Relaxed structures: amorphous SiO2/HfO2 with an oxide layer of 50% Pr and 50% V

Each slab has the added oxide between SiO2 below and HfO2 above. Learned potentials melted, quenched and relaxed it. DFT then relaxed only its middle, for up to 12 steps.

A slab (Hf24O112Pr4Si24V4), relaxed in r2SCAN:
168
Lattice="10.5 0 0 0 10.5 0 0 0 30" pbc="T T F"
O 3.696 0.195 5.421
O 1.957 2.213 5.458
O 0.95 10.071 5.507
O 6.264 9.827 5.621
O 7.103 7.134 5.794
O 8.821 9.131 5.804
Si 2.177 0.62 5.881
O 6.562 4.452 5.889
O 9.173 5.46 5.884
O 1.336 4.87 5.975
O 0.394 7.495 6.136
O 3.919 3.954 6.233
Si 7.304 8.705 6.249
Si 5.102 0.3 6.277
Si 2.313 3.588 6.325
Si 7.601 5.665 6.331
Si 10.387 9.056 6.292
O 5.554 1.892 6.397
Si 0.138 5.901 6.485
Si 5.445 3.518 6.691
O 2.238 0.575 7.489
O 10.259 9.547 7.834
O 4.855 10.169 7.761
O 2.057 3.175 7.872
O 6.982 8.707 7.862
O 7.612 5.646 7.953
O 0.058 5.784 8.1
O 5.776 3.847 8.281
Si 1.889 1.726 8.557
Si 5.565 8.991 8.627
O 4.657 7.613 8.666
O 0.335 1.472 8.953
Si 6.919 4.729 9.085
O 2.038 7.183 9.055
O 8.661 0.597 9.189
Si 10.296 10.442 9.163
O 8.018 3.393 9.399
Si 0.784 6.192 9.473
O 3.025 1.675 9.662
Si 3.439 7.422 9.82
Si 8.671 2.036 9.87
O 1.455 4.856 10.174
O 5.917 9.368 10.173
O 6.628 5.425 10.445
O 10.236 6.826 10.447
O 0.263 9.809 10.494
O 3.703 6.05 10.682
O 3.21 8.744 10.815
Si 3.774 2.046 11.035
O 5.357 2.053 11.069
Si 2.623 4.972 11.288
O 9.079 1.914 11.373
O 3.232 3.492 11.616
Pr 9.491 8.409 11.787
Si 6.043 8.944 11.772
O 5.81 7.339 11.9
O 3.134 0.886 12.014
Si 6.703 6 11.983
Si 3.293 9.755 12.122
O 8.213 6.43 12.433
O 7.441 9.378 12.399
O 4.822 9.6 12.628
O 2.055 5.547 12.669
Si 9.537 2.128 12.998
Pr 6.546 2.504 12.98
O 6.349 4.822 13.004
O 0.582 2.083 13.215
O 8.77 3.551 13.183
O 2.137 9.497 13.234
O 8.525 1.121 13.766
O 10.204 8.778 13.96
Hf 8.588 5.284 14.144
Si 1.612 5.763 14.222
O 10.494 5.866 14.228
Si 1.254 8.745 14.368
O 4.893 1.904 14.469
Pr 2.479 2.328 14.46
O 2.098 7.337 14.525
O 2.352 4.594 15.081
Pr 8.305 9.795 15.207
O 7.408 6.294 15.324
O 6.8 3.353 15.44
O 3.983 9.38 15.719
O 9.315 4.246 15.916
O 1.283 9.228 15.924
O 6.258 0.484 15.952
V 5.593 2.27 16.067
O 1.578 1.388 16.22
O 4.195 6.488 16.177
O 6.553 8.54 16.288
O 4.191 3.092 16.572
O 1.451 6.317 16.71
Hf 6.128 6.536 16.823
Hf 2.801 7.88 16.765
V 5.252 9.672 16.751
O 9.354 0.512 16.881
V 8.072 3.554 17.07
Hf 3.151 4.895 17.323
Hf 0.828 0.152 17.426
Hf 10.25 5.576 17.352
O 6.943 2.23 17.592
O 7.617 5.042 17.575
O 9.583 7.492 17.556
O 1.238 3.956 17.803
O 4.522 0.677 17.852
O 5.14 5.02 17.984
O 4.713 8.571 18.025
O 9.226 3.11 18.297
O 2.122 9.23 18.319
O 2.94 6.683 18.514
Hf 8.339 0.93 18.772
O 6.493 6.99 18.81
O 2.046 1.482 18.901
O 6.915 10.098 18.877
O 9.857 10.009 19.135
Si 1.796 3.162 19.154
O 3.191 3.969 19.236
O 9.932 5.646 19.305
V 3.728 0.758 19.354
Hf 9.634 8.002 19.477
Hf 5.715 5.419 19.844
Hf 2.752 8.073 19.875
Hf 6.079 8.661 19.922
O 7.42 4.63 20.2
O 4.11 9.733 20.175
O 4.45 1.87 20.288
O 0.713 3.114 20.347
Hf 9.276 3.993 20.317
O 8.254 2.067 20.389
O 0.887 7.681 20.419
O 4.569 7.17 20.489
O 7.907 7.958 20.511
O 2.602 0.559 22.086
O 6.107 0.559 22.086
O 9.605 0.559 22.087
O 2.61 5.81 22.086
O 6.111 5.809 22.083
O 9.607 5.808 22.085
O 2.611 3.087 22.286
O 6.112 3.088 22.283
O 9.61 3.087 22.284
O 2.61 8.338 22.28
O 6.108 8.337 22.278
O 9.61 8.337 22.281
Hf 0.859 1.975 22.572
Hf 4.362 1.977 22.571
Hf 7.86 1.974 22.572
Hf 0.86 7.226 22.568
Hf 4.359 7.225 22.566
Hf 7.859 7.225 22.565
Hf 2.611 4.561 23.673
Hf 6.112 4.564 23.671
Hf 9.61 4.561 23.672
Hf 2.608 9.812 23.671
Hf 6.108 9.809 23.67
Hf 9.608 9.811 23.671
O 0.857 0.607 24.045
O 4.356 0.608 24.043
O 7.858 0.608 24.047
O 0.86 5.856 24.041
O 4.362 5.857 24.04
O 7.859 5.86 24.044
O 0.859 3.415 24.1
O 4.363 3.417 24.097
O 7.861 3.418 24.097
O 0.858 8.666 24.093
O 4.359 8.665 24.094
O 7.857 8.666 24.09

A slab (Hf24O112Pr4Si24V4), relaxed in r2SCAN:
168
Lattice="10.5 0 0 0 10.5 0 0 0 30" pbc="T T F"
O 8.274 3.358 5.318
O 6.327 1.685 5.399
O 5.627 4.313 5.633
O 10.084 5.055 5.727
O 4.597 10.316 5.759
O 1.891 0.118 5.858
Si 6.782 3.162 5.89
O 0.167 2.249 6.032
Si 9.652 3.538 6.174
O 1.067 7.062 6.18
O 9.02 7.674 6.199
O 9.786 10.264 6.159
Si 5.993 0.391 6.327
O 7.184 9.766 6.261
O 3.271 8.268 6.399
O 3.303 5.57 6.474
Si 10.114 6.482 6.537
Si 3.222 9.884 6.479
Si 0.534 0.724 6.562
Si 8.67 9.215 6.69
Si 4.653 4.762 6.899
Si 2.508 6.942 6.891
O 6.888 3.154 7.518
O 4.352 3.371 7.735
O 9.363 3.619 7.757
O 5.704 0.952 7.851
O 5.41 5.811 7.865
O 3.261 10.345 8.031
O 9.987 6.098 8.129
O 0.81 0.624 8.191
Si 5.638 2.513 8.324
O 8.748 9.251 8.311
O 2.224 7.022 8.484
Si 9.175 4.836 8.796
O 6.569 7.898 8.809
Si 2.168 0.381 9.081
O 7.698 5.417 9.06
Si 6.348 6.304 9.065
Si 7.779 8.743 9.484
O 3.235 1.458 9.748
O 1.744 4.87 9.736
O 5.612 2.573 9.927
Si 1.871 6.476 9.968
O 9.773 4.424 10.249
O 0.869 2.366 10.304
O 8.569 7.723 10.431
O 7.097 9.935 10.357
O 5.619 6.078 10.492
O 1.456 10.328 10.457
Si 0.77 3.93 10.619
Si 4.418 1.84 10.771
O 0.606 7.097 10.764
O 3.069 6.67 11.085
O 4.971 8.493 11.202
Si 0.772 1.063 11.307
Si 4.64 6.932 11.461
Si 5.945 9.735 11.526
O 5.06 0.582 11.565
Si 9.721 7.515 11.574
O 9.75 0.971 11.72
O 3.791 2.887 11.828
O 1.376 4.07 12.163
O 9.793 8.893 12.387
O 1.699 1.452 12.616
O 9.198 6.369 12.572
Si 2.456 2.878 12.758
O 6.849 9.411 12.842
O 4.815 6.459 12.989
Hf 8.625 10.46 12.976
O 7.693 1.684 13.638
O 3.58 9.2 13.634
O 7.025 4.361 13.729
Pr 2.627 5.72 13.842
Pr 7.358 6.545 13.806
O 2.839 3.518 14.154
Si 7.471 3.021 14.441
O 9.304 10.181 14.784
V 3.614 8.839 15.17
O 8.868 3.449 15.302
O 0.726 4.995 15.371
O 2.286 7.776 15.482
O 5.118 7.785 15.489
O 8.976 7.573 15.607
O 6.37 2.782 15.739
Si 9.001 9.154 15.956
V 10.405 3.635 16.059
O 3.73 5.543 16.076
O 3.878 10.293 16.155
O 0.498 1.997 16.255
O 6.512 5.513 16.389
V 4.993 6.442 16.585
O 7.632 9.651 16.707
Pr 0.336 6.816 16.992
O 10.307 9.332 16.988
V 6.347 3.861 17.097
O 10.208 4.255 17.599
Hf 0.501 0.595 17.68
Hf 3.833 0.391 18.02
O 7.647 3.533 18.014
O 2.34 1.771 18.174
O 5.039 4.006 18.207
O 4.807 6.982 18.183
O 2.19 9.682 18.168
Hf 7.222 10.431 18.42
O 9.188 1.072 18.586
O 5.615 1.359 18.609
O 9.12 6.493 18.603
O 5.523 9.395 19
O 1.648 7.311 19.259
O 8.684 9.233 19.317
O 1.778 4.187 19.542
Pr 9.106 4.19 19.752
O 0.81 0.466 19.865
O 6.733 5.842 20.04
Hf 2.014 2.281 20.103
Hf 5.337 7.572 20.056
Hf 1.968 9.178 20.083
O 3.496 0.476 20.186
Hf 5.357 4.453 20.205
Hf 8.916 7.411 20.251
Hf 9.363 0.169 20.536
O 7.334 0.542 20.529
Hf 1.863 5.808 20.554
O 3.984 5.877 20.557
Hf 5.444 1.165 20.664
O 6.719 3.032 20.835
O 0.081 2.674 20.886
O 3.896 2.9 20.854
O 10.36 5.976 20.865
O 7.084 8.152 20.945
O 3.643 8.392 20.895
O 0.015 8.748 20.898
O 1.87 4.524 22.493
O 5.371 4.528 22.494
O 8.863 4.529 22.495
O 1.87 9.773 22.488
O 5.371 9.777 22.49
O 8.861 9.777 22.489
O 1.873 1.998 22.684
O 5.375 2 22.689
O 8.873 2.001 22.687
O 1.872 7.247 22.686
O 5.373 7.249 22.69
O 8.871 7.25 22.688
Hf 0.123 3.113 22.976
Hf 3.623 3.113 22.975
Hf 7.122 3.118 22.978
Hf 0.123 8.361 22.971
Hf 3.624 8.362 22.973
Hf 7.122 8.367 22.976
Hf 1.873 0.525 24.071
Hf 5.374 0.527 24.075
Hf 8.872 0.528 24.074
Hf 1.873 5.776 24.076
Hf 5.373 5.777 24.079
Hf 8.871 5.778 24.079
O 0.121 4.482 24.447
O 3.623 4.482 24.449
O 0.12 9.732 24.441
O 3.622 9.731 24.444
O 0.124 1.673 24.5
O 3.622 1.672 24.501
O 7.124 1.675 24.502
O 7.12 4.484 24.457
O 0.123 6.924 24.501
O 3.622 6.924 24.503
O 7.124 6.926 24.504
O 7.121 9.733 24.451

A slab (Hf24O112Pr4Si24V4), relaxed in r2SCAN:
168
Lattice="10.5 0 0 0 10.5 0 0 0 30" pbc="T T F"
O 10.432 10.447 5.156
O 2.629 0.649 5.257
O 0.204 5.222 5.254
O 7.85 9.579 5.279
O 0.784 2.546 5.434
O 2.8 4.302 5.374
O 8.093 5.905 5.445
O 5.471 4.987 5.486
O 6.049 7.687 5.638
O 9.876 7.841 5.608
Si 1.084 0.961 5.738
O 5.212 10.276 5.653
Si 1.238 4.073 5.835
Si 9.383 9.387 5.849
O 4.524 2.376 5.969
Si 6.55 6.152 5.952
Si 9.622 6.257 5.955
Si 6.425 9.243 6.037
Si 4.026 0.804 6.125
Si 4.257 4.004 6.069
O 1.032 0.646 7.325
O 1.184 4.244 7.447
O 6.723 6.075 7.547
O 9.28 9.691 7.454
O 4.113 4.438 7.626
O 9.85 6.064 7.573
O 6.734 9.429 7.639
O 3.598 0.367 7.659
Si 2.177 0.593 8.448
Si 8.024 10.09 8.403
O 7.815 1.216 8.493
Si 0.467 5.274 8.467
O 5.628 2.714 8.773
Si 4.763 4.059 9.05
O 1.486 6.336 9.125
Si 6.328 6.512 9.072
O 2.203 1.98 9.224
O 1.424 9.952 9.373
O 5.195 7.619 9.514
Si 6.804 1.927 9.57
O 10.385 4.335 9.648
O 5.773 5.132 9.682
O 7.689 7.029 9.777
O 8.957 9.725 9.783
O 3.589 3.94 10.147
Si 0.066 9.573 10.234
O 6.025 0.828 10.468
Si 2.624 2.716 10.576
O 7.684 2.821 10.593
Si 1.505 6.895 10.656
O 0.368 8.056 10.731
O 4.072 9.705 10.694
Si 4.392 8.124 10.85
O 2.982 7.388 10.991
Si 10.487 4.579 11.264
Si 8.114 6.731 11.31
Si 4.703 0.528 11.36
O 3.569 1.685 11.422
O 9.38 5.84 11.361
O 1.415 3.253 11.484
O 0.239 0.03 11.55
O 1.23 5.647 11.683
Si 8.184 2.78 12.14
O 6.844 6.066 12.121
O 9.571 3.608 12.242
O 5.139 7.957 12.295
O 8.09 8.07 12.31
O 8.552 1.282 12.677
O 5.181 0.314 12.864
V 10.119 0.577 13.081
O 6.963 3.258 13.091
V 6.644 7.498 13.188
O 0.663 1.666 13.746
Pr 2.16 3.685 13.78
O 4.401 3.255 14.02
O 9.863 9.841 14.191
Si 5.926 2.954 14.303
Si 5.48 10.463 14.399
O 0.327 5.555 14.515
O 6.399 9.111 14.48
O 6.919 6.651 14.614
O 6.235 1.384 14.913
O 4.138 10.227 15.255
O 2.77 5.333 15.494
O 6.486 3.736 15.63
V 1.302 6.148 15.742
O 1.67 7.847 15.748
O 9.377 2.589 15.88
O 1.702 2.935 15.933
O 4.702 7.245 15.984
Pr 8.605 5.293 16.145
O 8.79 7.653 16.159
Hf 9.634 9.4 16.213
O 0.858 0.325 16.314
Hf 3.541 8.734 16.444
V 0.44 2.018 16.459
Hf 6.689 8.03 16.484
O 7.801 10.14 16.604
Hf 7.455 2.133 16.781
Pr 4.692 5.135 17.002
O 0.386 5.577 17.134
O 6.755 6.209 17.313
O 5.304 9.025 17.688
O 7.799 3.805 17.799
O 10.328 9.262 18.045
O 6.062 1.548 18.11
O 2.63 8.937 18.143
O 8.681 1.338 18.195
O 0.57 2.032 18.184
Hf 1.6 0.033 18.476
O 2.597 4.752 18.551
O 7.424 8.427 18.661
O 3.293 1.038 18.826
Hf 7.291 10.445 18.752
O 4.444 6.559 19.044
O 9.187 5.636 19.135
Hf 0.676 4.993 19.171
O 5.436 3.963 19.329
Hf 7.52 4.616 19.625
Hf 5.557 8.017 19.609
Hf 4.718 1.823 19.808
Pr 9.516 8.009 19.756
Hf 9.7 1.695 19.961
O 1.088 6.633 20.149
Hf 3.787 4.9 20.177
O 5.777 10.368 20.201
O 0.59 3.313 20.308
O 8.526 10.432 20.306
O 0.814 10.467 20.262
O 8.209 2.952 20.399
O 6.878 6.615 20.415
O 3.42 3.07 20.677
O 5.041 8.358 21.627
O 4.915 5.326 21.848
O 10.264 8.412 21.947
O 10.263 1.458 21.977
O 5.075 1.553 22.034
O 2.341 5.057 22.036
O 10.294 5.133 21.956
O 2.263 8.519 21.977
O 2.28 1.401 22.122
Hf 1.44 3.265 22.264
O 7.535 4.758 22.326
Hf 1.234 6.72 22.282
Hf 1.152 10.216 22.346
Hf 6.267 10.214 22.27
Hf 6.476 6.584 22.453
O 7.511 8.61 22.497
O 7.586 1.125 22.922
Hf 6.388 3.063 23.412
Hf 3.75 8.492 23.391
Hf 9.114 4.943 23.51
Hf 3.87 5.193 23.545
Hf 9.172 8.285 23.548
Hf 3.802 1.306 23.644
Hf 9.347 1.606 23.643
O 3.027 3.27 23.714
O 0.111 3.269 23.789
O 5.099 7.022 23.827
O 5.046 10.029 23.84
O 10.42 6.695 23.852
O 2.607 6.81 23.881
O 7.98 6.635 23.971
O 2.496 10.152 23.953
O 10.019 10.18 23.996
O 5.559 4.548 24.331
O 8.198 3.215 24.352
O 5.328 1.996 24.651

A slab (Hf24O112Pr4Si24V4), relaxed in r2SCAN:
168
Lattice="10.5 0 0 0 10.5 0 0 0 30" pbc="T T F"
O 8.019 7.15 5.342
O 6.321 9.27 5.448
O 5.318 6.712 5.594
O 4.869 4.063 5.735
O 8.17 0.663 5.798
Si 6.573 7.713 5.92
O 5.598 1.404 5.969
O 0.346 6.641 5.989
O 3.066 2.214 6.147
Si 6.651 0.181 6.234
O 2.818 5.676 6.241
Si 4.449 5.534 6.335
O 0.367 1.914 6.386
Si 9.285 6.987 6.381
Si 4.62 2.615 6.467
O 8.524 3.012 6.567
Si 9.27 1.555 6.663
O 1.88 10.378 6.713
Si 1.857 1.486 6.944
Si 1.638 6.504 6.991
O 9.398 8.479 7.033
O 8.886 5.684 7.263
O 2.342 7.92 7.311
O 6.735 7.722 7.54
Si 8.494 4.187 7.679
O 6.513 10.289 7.832
O 4.791 5.529 7.93
Si 1.972 9.331 7.946
O 9.37 0.597 7.986
O 4.869 2.918 8.069
Si 9.541 9.507 8.289
O 7.057 4.287 8.38
O 2.27 1.735 8.532
O 1.124 5.967 8.458
Si 6.81 8.898 8.65
O 9.59 3.572 8.707
Si 5.484 4.293 8.724
O 0.569 9.319 8.782
O 3.149 9.835 8.938
O 8.308 9.021 9.347
O 2.707 4.319 9.699
O 5.557 8.643 9.651
Si 2.098 5.88 9.844
Si 2.313 2.693 9.894
O 3.135 7.253 9.928
Si 3.914 8.757 9.939
Si 9.792 3.239 10.264
O 5.384 4.3 10.307
O 0.823 2.8 10.523
O 8.914 1.948 10.725
O 3.186 1.871 10.997
O 1.142 5.952 11.148
O 9.433 4.533 11.161
O 3.901 9.738 11.219
O 6.432 6.576 11.296
Si 5.601 5.254 11.579
O 0.321 0.082 11.698
Si 4.157 0.769 11.725
O 5.657 1.26 11.752
V 9.552 0.959 12.071
O 4.097 5.544 12.142
Si 10.348 5.536 12.074
Pr 7.692 8.142 12.203
O 9.495 6.801 12.558
O 8.325 10.425 12.651
O 6.428 4.415 12.762
O 3.946 8.02 13.019
O 3.872 0.371 13.402
O 9.732 2.163 13.385
O 0.323 4.614 13.381
Si 3.831 6.47 13.467
O 6.09 9.379 13.686
Pr 6.554 1.238 13.894
Si 4.465 9.302 13.859
O 1.772 2.429 14.126
Si 0.331 3.127 14.082
O 2.478 6.163 14.193
O 4.87 3.178 14.35
O 5.239 6.12 14.339
V 5.963 4.496 14.467
O 7.427 3.886 15.138
Hf 3.367 2.097 15.28
O 4.001 9.06 15.368
O 10.329 3.487 15.628
O 8.046 1.198 15.776
O 5.031 0.976 15.852
Pr 1.126 5.695 15.894
O 0.511 10.041 16.23
O 2.923 3.823 16.259
O 5.464 4.798 16.447
Hf 8.612 2.936 16.576
O 9.96 7.114 16.748
Pr 8.828 9.699 16.716
O 2.606 1.105 16.909
O 3.127 6.337 16.978
Hf 4.699 9.839 17.046
V 4.051 4.824 17.273
O 6.544 9.079 17.263
Si 1.664 10.283 17.254
O 2.683 9.08 17.645
O 9.191 1.416 18.108
O 8.366 3.986 18.177
O 4.171 3.341 18.433
O 1.149 5.65 18.562
O 1.176 0.36 18.744
Hf 9.807 6.921 18.682
O 4.447 0.528 18.806
O 4.708 8.28 18.837
O 8.757 8.712 18.804
O 4.406 5.732 18.867
O 7.849 6.34 18.931
Hf 2.827 7.184 18.955
Hf 2.913 1.923 19.105
O 0.997 2.859 19.053
Hf 6.806 8.062 19.059
O 0.821 8.071 19.374
V 10.061 1.855 19.498
Hf 7.868 4.646 20.131
O 6.34 3.371 20.277
Hf 1.167 4.596 20.314
Hf 4.496 9.717 20.34
O 9.383 3.065 20.432
Hf 4.702 4.428 20.367
Hf 1.209 9.683 20.424
O 6.414 9.348 20.481
O 2.903 3.329 20.606
O 9.866 5.704 20.611
O 2.895 8.555 20.587
O 10.1 0.59 20.715
O 2.664 5.934 20.732
O 2.796 0.627 20.782
O 6.242 5.915 20.826
O 1.068 4.722 22.449
O 1.063 9.973 22.444
O 4.573 9.974 22.445
O 8.067 9.976 22.445
O 4.563 4.724 22.452
O 8.072 4.726 22.452
O 1.071 2.001 22.633
O 4.566 2.002 22.638
O 8.069 2.001 22.638
O 1.069 7.248 22.642
O 4.568 7.25 22.64
O 8.066 7.25 22.64
Hf 2.818 0.884 22.923
Hf 6.317 0.885 22.926
Hf 9.819 0.882 22.925
Hf 2.817 6.131 22.935
Hf 6.316 6.134 22.932
Hf 9.817 6.131 22.934
Hf 1.07 3.466 24.03
Hf 4.567 3.467 24.033
Hf 8.071 3.467 24.031
Hf 1.068 8.717 24.029
Hf 4.569 8.719 24.029
Hf 8.067 8.721 24.029
O 2.813 4.757 24.408
O 6.318 4.76 24.403
O 9.822 4.76 24.409
O 2.815 10.008 24.391
O 6.32 10.013 24.401
O 9.817 10.011 24.4
O 2.817 2.314 24.458
O 6.317 2.32 24.454
O 9.821 2.317 24.451
O 2.82 7.568 24.46
O 6.316 7.571 24.458
O 9.816 7.57 24.457

A slab (Hf24O112Pr4Si24V4), relaxed in r2SCAN:
168
Lattice="10.5 0 0 0 10.5 0 0 0 30" pbc="T T F"
O 5.676 0.878 5.381
O 5.989 3.707 5.514
O 4.788 8.552 5.597
O 7.83 5.786 5.789
O 5.156 6.067 6.144
O -0.001 6.681 6.236
Si 5.198 10.013 6.201
Si 5.959 2.256 6.264
Si 6.423 5.077 6.29
O 2.629 6.923 6.276
Si 4.192 7.309 6.503
Si 8.938 6.659 6.644
O 8.448 8.192 6.637
O 2.158 2.069 6.658
O 1.403 4.589 6.653
O 8.978 0.225 6.872
O 7.445 2.252 6.887
O 3.774 10.405 6.87
Si 1.363 6.176 6.976
O 10.113 2.678 7.179
O 6.44 9.789 7.222
Si 1.163 3.161 7.34
O 4.737 2.256 7.364
Si 8.029 9.513 7.43
Si 3.377 1.341 7.454
Si 8.837 1.728 7.484
O 6.666 4.734 7.884
O 4.245 7.67 8.101
O 8.926 6.031 8.154
O 1.363 6.406 8.604
O 6.693 7.176 8.725
Si 7.486 5.762 8.838
O 1.645 3.34 8.895
O 2.813 1.052 8.951
O 8.263 9.516 9.04
O 8.643 1.626 9.092
Si 5.213 7.354 9.342
Si 2.528 2.408 9.862
Si 8.54 0.275 10.021
O 4.635 5.95 9.951
O 7.612 4.956 10.212
Si 0.976 6.199 10.19
O 5.42 8.643 10.289
O 3.772 3.331 10.397
O 10.054 5.553 10.53
O 10.051 0.089 10.695
Si 3.735 4.924 10.825
O 2.136 5.224 10.778
O 7.229 0.198 10.98
O 1.555 1.97 11.09
Si 8.813 4.785 11.292
O 0.987 7.459 11.266
Si 0.879 0.522 11.505
Si 6.12 9.554 11.472
O 2.16 10.056 11.623
O 9.455 3.415 11.793
O 4.775 10.322 12.091
O 3.609 7.941 12.269
O 4.138 5.217 12.358
Si 3.431 9.539 12.527
O 8.124 5.52 12.579
O 6.767 8.697 12.624
Si 0.922 7.34 12.896
O 0.357 0.976 12.98
Si 3.764 6.579 13.192
Pr 0.66 3.416 13.29
O 2.11 6.371 13.523
O 10.078 6.743 13.488
O 0.963 8.772 13.627
Si 8.786 5.927 13.989
O 3.204 9.722 14.161
O 2.797 2.814 14.32
O 4.894 6.823 14.268
O 8.817 10.103 14.486
V 10.101 0.567 14.55
O 9.565 4.639 14.691
Pr 6.486 8.63 14.846
O 9.797 2.207 14.929
O 7.033 3.694 14.885
O 7.775 6.638 15.013
Si 1.829 9.247 14.952
O 0.978 0.056 15.487
O 3.32 5.14 15.609
O 5.973 0.381 15.742
V 8.404 3.379 15.693
V 3.128 3.446 15.842
O 1.84 8.205 16.134
Pr 5.718 5.479 16.153
O 8.072 1.89 16.71
O 4.654 3.225 16.689
O 1.618 3.427 16.677
O 5.172 7.734 16.732
Pr 1.47 6.01 16.838
O 8.371 4.409 17.015
O 7.886 9.632 17.037
V 6.883 0.529 17.072
O 0.161 4.864 18.438
O 2.842 7.189 18.427
O 10.23 7.381 18.37
O 5.895 10.202 18.392
O 6.465 2.034 18.505
O 6.32 4.704 18.539
Hf 4.733 8.39 18.529
O 3.079 2.035 18.623
O 3.075 4.605 18.59
O 3.052 9.735 18.61
O 10.019 2.317 18.678
O 6.748 7.584 18.716
O 10.193 9.907 18.681
Hf 8.181 3.192 18.801
Hf 1.37 3.212 18.908
Hf 4.717 3.251 18.92
Hf 8.541 8.509 18.851
Hf 1.358 8.622 18.975
Hf 3.102 0.61 20.123
Hf 10.03 0.778 20.133
Hf 3.075 5.908 20.137
Hf 10.198 5.913 20.084
Hf 6.622 6.022 20.079
O 4.787 7.016 20.103
Hf 6.41 0.621 20.181
O 8.196 1.756 20.298
O 8.502 7.021 20.302
O 1.315 1.744 20.365
O 4.806 1.83 20.434
O 8.353 4.498 20.362
O 1.326 7.093 20.414
O 8.209 9.74 20.434
O 1.357 4.466 20.604
O 4.772 4.51 20.587
O 4.83 9.738 20.593
O 1.369 9.762 20.622
O 3.068 0.382 22.234
O 6.567 0.386 22.234
O 10.06 0.387 22.235
O 3.069 5.632 22.233
O 6.566 5.635 22.233
O 10.06 5.636 22.233
O 3.072 3.106 22.425
O 6.572 3.109 22.43
O 10.072 3.111 22.431
O 3.073 8.357 22.426
O 6.573 8.36 22.431
O 10.071 8.361 22.431
Hf 1.322 4.223 22.717
Hf 4.822 4.224 22.717
Hf 8.321 4.226 22.72
Hf 1.323 9.473 22.718
Hf 4.823 9.473 22.719
Hf 8.321 9.476 22.722
Hf 3.072 1.637 23.817
Hf 6.572 1.638 23.82
Hf 10.071 1.64 23.82
Hf 3.073 6.886 23.816
Hf 6.572 6.886 23.819
Hf 10.071 6.889 23.819
O 1.319 0.344 24.187
O 4.823 0.344 24.19
O 8.317 0.347 24.195
O 1.325 2.785 24.244
O 4.82 2.785 24.244
O 8.323 2.788 24.246
O 1.319 5.594 24.185
O 4.822 5.593 24.189
O 8.317 5.596 24.192
O 1.325 8.034 24.243
O 4.822 8.035 24.245
O 8.323 8.038 24.246
